Relaxed surfaces of Mo2SeS3 (P3m1)

Miller indices refer to the conventional cell with roughly a = 3.2 Å, c = 13.1 Å. A slab's termination, or an adsorbate's site, needn't be the most stable one. Unless it was free, the lattice is the bulk crystal's, which may come from another functional.

A (0001) slab (2 Mo, 3 S and 1 Se atoms), relaxed in r2SCAN+rVV10 with the first 2 atoms held:
6
Lattice="3.1401 0 0 -1.5701 2.7194 0 0 0 23.7302" pbc="T T F"
S 0 1.813 10.372
S 0 0 13.212
S 0 1.813 7.238
Mo 0 0 8.803
Mo 0 1.813 14.77
Se 0 0 16.495

A (0001) slab (4 Mo, 6 S and 2 Se atoms), relaxed in r2SCAN+rVV10 with the first 6 atoms held:
12
Lattice="3.1401 0 0 -1.5701 2.7194 0 0 0 35.8346" pbc="T T F"
S 0 1.813 13.415
Mo 0 0 14.955
S 0 1.813 16.497
S 0 0 19.337
Mo 0 1.813 20.866
Se 0 0 22.565
S 0 0 6.936
Mo 0 1.813 8.491
Se 0 0 10.217
S 0 1.813 25.787
Mo 0 0 27.354
S 0 1.813 28.92

A (0001) slab (4 Mo, 6 S and 2 Se atoms), relaxed in r2SCAN+rVV10 with the first 6 atoms held:
12
Lattice="3.1401 0 0 -1.5701 2.7194 0 0 0 35.7772" pbc="T T F"
S 0 0 13.212
Mo 0 1.813 14.74
Se 0 0 16.44
S 0 1.813 19.337
Mo 0 0 20.877
S 0 1.813 22.419
S 0 1.813 6.963
Mo 0 0 8.529
S 0 1.813 10.095
S 0 0 25.546
Mo 0 1.813 27.101
Se 0 0 28.827
